Relaxed structures from a DFT study of Mg in place of Zr at the 180° domain wall on (010) in polar orthorhombic (Pca21) ZrO2

They can include metastable forms and reference structures, such as a clean host or a free molecule. Learned potentials proposed many of the starting structures, and made any amorphous part.

The defect with the wall at one place (MgO112Zr55, charge -2), relaxed in r2SCAN+rVV10:
168
Lattice="5.0826 5.2714 0 -5.0826 5.2714 0 0.0007 0.0002 35.3542" pbc="T T T"
O -1.226 1.378 0.218
O -3.768 6.529 0.218
O 1.315 6.529 0.218
O -1.226 6.649 0.218
Zr 0.078 2.811 1.16
Zr -2.463 5.097 1.161
Zr 2.62 5.097 1.161
Zr 0.078 8.082 1.16
O -3.111 3.311 2.135
O 1.972 3.311 2.135
O -0.569 4.598 2.135
O -0.569 9.869 2.135
O -0.556 1.957 2.893
O -3.097 5.952 2.893
O 1.986 5.952 2.893
O -0.555 7.229 2.893
Zr 0.113 0.166 3.876
Zr 0.113 5.438 3.876
Zr -2.428 7.743 3.876
Zr 2.655 7.743 3.876
O -1.145 3.861 4.842
O -3.687 4.05 4.842
O 1.396 4.049 4.842
O -1.145 9.133 4.842
O -1.158 1.226 5.235
O -1.158 6.497 5.235
O -3.699 6.685 5.235
O 1.383 6.685 5.235
Zr 0.113 2.801 6.241
Zr -2.429 5.11 6.241
Zr 2.655 5.11 6.242
Zr 0.113 8.073 6.241
O -3.122 3.332 7.21
O 1.961 3.332 7.211
O -0.581 4.58 7.211
O -0.58 9.853 7.211
O -0.594 1.935 7.918
O -3.136 5.978 7.918
O 1.946 5.979 7.917
O -0.595 7.206 7.917
Zr 0.111 0.161 8.956
Zr 0.109 5.434 8.952
Zr -2.433 7.751 8.954
Zr 2.652 7.752 8.954
O -1.136 3.853 9.903
O -3.676 4.062 9.902
O 1.405 4.063 9.899
O -1.136 9.122 9.899
O -1.168 1.223 10.281
O -1.167 6.494 10.282
O -3.708 6.691 10.285
O 1.374 6.692 10.281
Zr 0.114 2.807 11.327
Zr -2.424 5.112 11.329
Zr 2.653 5.113 11.322
Zr 0.112 8.07 11.327
O -3.127 3.331 12.267
O 1.961 3.33 12.266
O -0.579 4.587 12.273
O -0.581 9.858 12.258
O -0.619 1.93 12.969
O -3.159 5.985 12.978
O 1.923 5.985 12.97
O -0.619 7.2 12.976
Zr 0.086 0.164 14.024
Zr -2.456 7.753 14.039
Zr 2.623 7.75 14.039
Zr 0.1 5.437 14.056
O -3.705 4.056 14.946
O -1.154 9.135 14.931
O -1.156 3.858 14.951
O 1.399 4.056 14.961
O 3.889 6.503 15.332
O 1.352 6.687 15.347
O 1.344 1.407 15.354
O -1.192 6.518 15.362
Zr 0.075 2.784 16.408
Zr -2.453 5.112 16.387
Zr 2.682 5.094 16.419
Zr 0.094 8.12 16.41
O -3.104 3.307 17.295
O 1.936 3.314 17.325
O -0.574 4.605 17.295
O -0.603 9.847 17.304
O -0.644 1.955 18.048
O -3.048 5.965 18.056
O 1.894 5.958 18.063
O -0.585 7.234 18.093
Mg 0.173 0.195 18.984
Zr 0.038 5.443 19.051
Zr -2.496 7.723 19.072
Zr 2.615 7.707 19.065
O -1.222 3.902 19.994
O -3.769 3.989 19.999
O 1.303 4.018 20.006
O -1.267 9.095 20.081
O 1.341 1.392 20.447
O -1.21 6.495 20.441
O 1.315 6.628 20.432
O -1.242 1.31 20.499
Zr 0.048 2.782 21.34
Zr -2.535 5.088 21.315
Zr 2.64 5.1 21.322
Zr 0.06 8.094 21.323
O -3.138 3.313 22.369
O 1.939 3.321 22.38
O -0.613 4.581 22.36
O -0.577 9.869 22.38
O -3.115 5.93 23.142
O 1.981 5.931 23.14
O -0.569 7.24 23.139
O -0.557 1.977 23.171
Zr 0.079 5.44 24.024
Zr -2.462 7.726 24.04
Zr 2.621 7.724 24.049
Zr 0.083 0.176 24.064
O -3.751 3.898 25.054
O 1.33 3.9 25.055
O -1.211 4 25.053
O -1.212 9.271 25.054
O -1.18 1.247 25.507
O -1.176 6.515 25.492
O -3.718 6.653 25.5
O 1.363 6.652 25.494
Zr 0.054 2.807 26.385
Zr -2.484 5.096 26.386
Zr 2.591 5.095 26.386
Zr 0.052 8.072 26.384
O -1.833 3.315 27.411
O -4.376 4.586 27.409
O 0.706 4.587 27.413
O -1.835 8.583 27.41
O 0.674 1.963 28.174
O -1.866 5.938 28.174
O 3.213 5.936 28.177
O 0.675 7.235 28.173
Zr 0.016 0.167 29.099
Zr 0.016 5.44 29.104
Zr -2.526 7.734 29.102
Zr 2.558 7.734 29.102
O 1.296 3.868 30.113
O -1.246 4.035 30.112
O 3.837 4.034 30.112
O 1.296 9.139 30.112
O -1.266 1.404 30.52
O -3.807 6.498 30.519
O 1.276 6.499 30.52
O -1.266 6.675 30.52
Zr 0.02 2.8 31.461
Zr -2.521 5.103 31.461
Zr 2.562 5.103 31.461
Zr 0.021 8.072 31.461
O -1.857 3.314 32.457
O -4.398 4.59 32.457
O 0.684 4.59 32.457
O -1.857 8.586 32.457
O 0.689 1.964 33.221
O -1.853 5.941 33.221
O 3.23 5.941 33.221
O 0.689 7.236 33.221
Zr 0.044 0.175 34.178
Zr 0.044 5.446 34.177
Zr -2.497 7.731 34.178
Zr 2.586 7.731 34.178
O -1.194 3.895 35.134
O -3.736 4.012 35.134
O 1.347 4.012 35.134
O -1.194 9.166 35.134
